Relaxed structures: P-6m2 TaN(10-10) on P21/c HfO2(11-1)

10 cells of TaN(10-10) on 2 of HfO2(11-1), with [2-423] along [101]; the film is strained by +2.7% and +0.6% in the plane and −0.6% along its normal. The learned potential PET-MAD placed the film on the substrate, for up to three pairs of terminations. DFT then relaxed up to 6 Å on each side of the interface, with the rest of the substrate held and the rest of the film rigid, and the same atoms of each slab alone.

The interface (48 Hf, 50 N, 96 O and 50 Ta atoms), relaxed in r2SCAN+rVV10:
244
Lattice="6.7011 0 0 -0.268 13.0119 0 0 0 44.8" pbc="T T F"
O 4.355 2.137 7.246
O 0.871 8.643 7.246
O 1.393 1.304 7.692
O 4.61 7.81 7.692
O 6.086 4.485 7.791
O 2.601 10.991 7.791
Hf 6.097 2.254 8.142
Hf 2.613 8.76 8.142
O 5.948 0.157 8.196
O 2.463 6.662 8.196
O 3.078 4.288 8.354
Hf 4.458 5.872 8.415
O 6.294 10.794 8.354
Hf 0.974 12.378 8.415
Hf 2.988 2.244 8.677
Hf 1.156 5.16 8.702
Hf 6.205 8.75 8.677
Hf 4.373 11.666 8.702
O 3.2 0.106 9.2
O 6.416 6.612 9.2
O 1.008 3.191 9.404
O 4.224 9.697 9.404
O 4.912 2.402 9.736
O 1.428 8.909 9.736
O 4.22 6.134 10.377
O 0.735 12.64 10.377
O 1.455 5.437 10.759
O 4.672 11.943 10.759
O 2.738 2.02 10.977
O 5.955 8.526 10.977
Hf 6.169 6.36 11.301
Hf 2.684 12.866 11.301
Hf 1.229 3.392 11.54
O 5.993 4.32 11.456
Hf 4.445 9.898 11.54
O 2.509 10.826 11.456
Hf 4.686 2.76 11.73
Hf 1.202 9.266 11.73
O 6.627 1.845 11.843
O 3.143 8.351 11.843
Hf 2.943 6.339 12.007
Hf 6.16 12.845 12.007
O 3.189 4.167 12.305
O 6.406 10.673 12.305
O 4.451 0.744 12.514
O 0.967 7.249 12.514
O 4.879 6.458 12.884
O 1.394 12.964 12.884
O 1.018 3.814 13.554
O 4.235 10.32 13.554
O 4.93 3.023 13.924
O 1.446 9.529 13.924
O 2.709 6.116 14.133
O 5.926 12.622 14.133
Hf 2.956 3.932 14.443
Hf 6.173 10.438 14.443
O 2.761 1.908 14.583
O 5.977 8.414 14.583
Hf 4.698 1.02 14.703
Hf 1.214 7.525 14.703
Hf 1.467 0.35 14.874
Hf 4.683 6.856 14.874
O -0.08 5.967 14.994
O 3.136 12.473 14.994
Hf 6.426 3.943 15.134
Hf 2.941 10.449 15.134
O -0.029 1.759 15.444
O 3.188 8.265 15.444
O 4.452 4.853 15.652
O 0.967 11.358 15.652
O 1.662 4.062 16.023
O 4.879 10.568 16.023
O 4.503 1.417 16.692
O 1.018 7.923 16.692
O 1.714 0.626 17.063
O 4.93 7.132 17.063
O 6.194 3.72 17.271
O 2.709 10.225 17.271
Hf 6.441 1.535 17.581
Hf 2.956 8.041 17.581
O 2.761 6.017 17.721
O 5.977 12.523 17.721
Hf 4.698 5.129 17.841
Hf 1.214 11.635 17.841
Hf 1.467 4.459 18.012
Hf 4.683 10.965 18.012
O 3.404 3.57 18.132
O -0.08 10.076 18.132
Hf 3.209 1.546 18.272
Hf 6.426 8.052 18.272
O -0.029 5.868 18.582
O 3.188 12.374 18.582
O 1.235 2.456 18.79
O 4.452 8.962 18.79
O 5.147 1.665 19.161
O 1.662 8.171 19.161
O 4.503 5.526 19.83
O 1.018 12.032 19.83
O 1.704 4.72 20.186
O 4.944 11.23 20.224
O 2.984 1.31 20.413
O 6.199 7.868 20.408
Hf 6.435 5.646 20.713
Hf 2.949 12.16 20.753
O 6.244 3.634 20.926
O 2.741 10.148 20.927
Hf 1.488 2.721 20.965
Hf 4.694 9.246 20.983
O 0.191 1.154 21.197
Hf 4.968 2.029 21.157
O 3.38 7.701 21.2
Hf 1.458 8.558 21.176
Hf 3.175 5.691 21.35
Hf 6.433 12.17 21.459
O 3.489 3.456 21.702
O 1.212 6.563 21.922
O -0.013 9.971 21.857
O 4.73 0.034 21.977
O 5.12 5.954 22.241
O 1.64 12.386 22.348
O 1.315 3.007 22.954
O 4.482 9.583 22.975
O 5.269 2.193 23.322
O 2.976 5.426 23.378
O 1.791 8.658 23.401
O 6.184 12.009 23.685
Hf 3.227 3.226 23.806
Hf 6.389 9.677 23.961
O 0.124 5.29 24.214
Hf 4.922 6.117 24.204
Hf 1.534 6.682 24.21
O 6.338 7.692 24.225
Hf 5.034 0.383 24.271
O 3.118 1.244 24.317
O 3.422 11.839 24.346
Hf 1.453 12.696 24.381
Hf 0.023 3.298 24.535
Hf 3.123 9.81 24.508
O 4.787 4.125 24.739
O 1.275 10.675 24.918
O 0.412 1.266 25.032
O 3.344 7.069 25.189
O 1.976 3.889 25.283
O 4.876 9.536 25.383
N 5.25 0.827 26.716
N 1.243 6.216 26.711
N 6.585 3.477 26.772
N 2.5 8.857 26.772
N 1.177 12.611 26.807
N 5.343 7.345 26.916
N 2.703 2.159 26.979
N 4.002 4.857 27.011
N 3.843 11.352 26.994
N -0.125 10.054 27.052
Ta 0.671 1.543 27.342
Ta 1.984 4.159 27.299
Ta 3.272 6.802 27.317
Ta 4.596 9.393 27.404
Ta 3.368 0.262 27.543
Ta 4.629 2.873 27.487
Ta 5.966 5.479 27.51
Ta 0.567 8.083 27.5
Ta 1.826 10.688 27.504
Ta 5.797 11.953 27.523
N 0.038 0.282 29.167
N 4.045 1.569 29.23
N 1.308 2.873 29.171
N 5.334 4.16 29.224
N 2.597 5.486 29.19
N -0.066 6.766 29.217
N 3.903 8.076 29.163
N 1.222 9.375 29.239
N 2.463 11.977 29.242
N 5.186 10.673 29.253
Ta 2.024 0.933 30.037
Ta 6.042 2.219 30.018
Ta 3.314 3.53 30.027
Ta 0.638 4.814 30.021
Ta 4.604 6.126 30.033
Ta 1.926 7.415 30.023
Ta 5.9 8.721 30.045
Ta 3.2 10.02 30.052
Ta 0.483 11.331 30.057
Ta 4.481 12.629 30.057
N 5.393 0.918 31.721
N 2.686 2.22 31.721
N -0.022 3.521 31.721
N 3.972 4.822 31.721
N 1.265 6.123 31.721
N 5.259 7.424 31.721
N 2.552 8.726 31.721
N -0.156 10.027 31.721
N 3.838 11.328 31.721
N 1.131 12.629 31.721
Ta 3.393 0.268 32.559
Ta 0.686 1.569 32.559
Ta 4.68 2.87 32.559
Ta 1.972 4.172 32.559
Ta 5.966 5.473 32.559
Ta 3.259 6.774 32.559
Ta 0.552 8.075 32.559
Ta 4.546 9.377 32.559
Ta 1.839 10.678 32.559
Ta 5.832 11.979 32.559
N 0.04 0.268 34.231
N 4.034 1.57 34.231
N 1.327 2.871 34.231
N 5.321 4.172 34.231
N 2.614 5.473 34.231
N -0.094 6.774 34.231
N 3.9 8.076 34.231
N 1.193 9.377 34.231
N 5.187 10.678 34.231
N 2.479 11.979 34.231
Ta 2.039 0.919 35.079
Ta 6.033 2.22 35.079
Ta 3.325 3.522 35.079
Ta 0.618 4.823 35.079
Ta 4.612 6.124 35.079
Ta 1.905 7.425 35.079
Ta 5.899 8.726 35.079
Ta 3.191 10.028 35.079
Ta 0.484 11.329 35.079
Ta 4.478 12.63 35.079
N 5.389 0.92 36.762
N 2.682 2.221 36.762
N -0.025 3.522 36.762
N 3.968 4.823 36.762
N 1.261 6.125 36.762
N 5.255 7.426 36.762
N 2.548 8.727 36.762
N -0.16 10.028 36.762
N 3.834 11.329 36.762
N 1.127 12.63 36.762
Ta 3.393 0.271 37.552
Ta 0.686 1.573 37.552
Ta 4.68 2.874 37.552
Ta 1.972 4.175 37.552
Ta 5.966 5.476 37.552
Ta 3.259 6.777 37.552
Ta 0.552 8.079 37.552
Ta 4.546 9.38 37.552
Ta 1.838 10.681 37.552
Ta 5.832 11.982 37.552

The strained slab of P-6m2 TaN(10-10) alone (50 N and 50 Ta atoms), relaxed in r2SCAN+rVV10:
100
Lattice="6.7011 0 0 -0.268 13.0119 0 0 0 24" pbc="T T F"
N 5.405 0.924 6.679
N 2.698 2.225 6.679
N -0.009 3.527 6.679
N 3.984 4.828 6.679
N 1.277 6.129 6.679
N 5.271 7.43 6.679
N 2.564 8.732 6.679
N -0.143 10.033 6.679
N 3.85 11.334 6.679
N 1.143 12.635 6.68
Ta 3.409 0.275 7.259
Ta 0.701 1.576 7.259
Ta 4.695 2.877 7.259
Ta 1.988 4.178 7.259
Ta 5.982 5.479 7.259
Ta 3.274 6.781 7.259
Ta 0.567 8.082 7.259
Ta 4.561 9.383 7.259
Ta 1.854 10.684 7.259
Ta 5.848 11.985 7.259
N 0.058 0.274 9.011
N 4.052 1.575 9.011
N 1.344 2.876 9.011
N 5.338 4.177 9.011
N 2.631 5.478 9.011
N -0.076 6.78 9.011
N 3.918 8.081 9.011
N 1.21 9.382 9.011
N 5.204 10.683 9.011
N 2.497 11.984 9.011
Ta 2.055 0.924 9.836
Ta 6.049 2.225 9.836
Ta 3.341 3.526 9.836
Ta 0.634 4.828 9.836
Ta 4.628 6.129 9.836
Ta 1.921 7.43 9.836
Ta 5.915 8.731 9.836
Ta 3.207 10.032 9.836
Ta 0.5 11.334 9.836
Ta 4.494 12.635 9.836
N 5.406 0.924 11.521
N 2.699 2.225 11.521
N -0.009 3.526 11.521
N 3.985 4.828 11.521
N 1.278 6.129 11.521
N 5.272 7.43 11.521
N 2.564 8.731 11.521
N -0.143 10.032 11.521
N 3.851 11.334 11.521
N 1.144 12.635 11.521
Ta 3.406 0.274 12.36
Ta 0.699 1.575 12.36
Ta 4.693 2.876 12.36
Ta 1.985 4.177 12.36
Ta 5.979 5.478 12.36
Ta 3.272 6.78 12.36
Ta 0.565 8.081 12.36
Ta 4.559 9.382 12.36
Ta 1.851 10.683 12.36
Ta 5.845 11.984 12.36
N 0.053 0.274 14.031
N 4.047 1.575 14.031
N 1.34 2.876 14.031
N 5.334 4.178 14.031
N 2.626 5.479 14.031
N -0.081 6.78 14.031
N 3.913 8.081 14.031
N 1.206 9.382 14.031
N 5.2 10.683 14.031
N 2.492 11.985 14.031
Ta 2.052 0.925 14.879
Ta 6.046 2.226 14.879
Ta 3.338 3.527 14.879
Ta 0.631 4.828 14.879
Ta 4.625 6.13 14.879
Ta 1.918 7.431 14.879
Ta 5.912 8.732 14.879
Ta 3.204 10.033 14.879
Ta 0.497 11.334 14.879
Ta 4.491 12.636 14.879
N 5.402 0.925 16.563
N 2.695 2.227 16.563
N -0.013 3.528 16.563
N 3.981 4.829 16.563
N 1.274 6.13 16.563
N 5.268 7.431 16.563
N 2.561 8.732 16.563
N -0.147 10.034 16.563
N 3.847 11.335 16.563
N 1.14 12.636 16.563
Ta 3.406 0.277 17.352
Ta 0.699 1.578 17.352
Ta 4.693 2.879 17.352
Ta 1.985 4.18 17.352
Ta 5.979 5.482 17.352
Ta 3.272 6.783 17.352
Ta 0.565 8.084 17.352
Ta 4.559 9.385 17.352
Ta 1.851 10.686 17.352
Ta 5.845 11.988 17.352
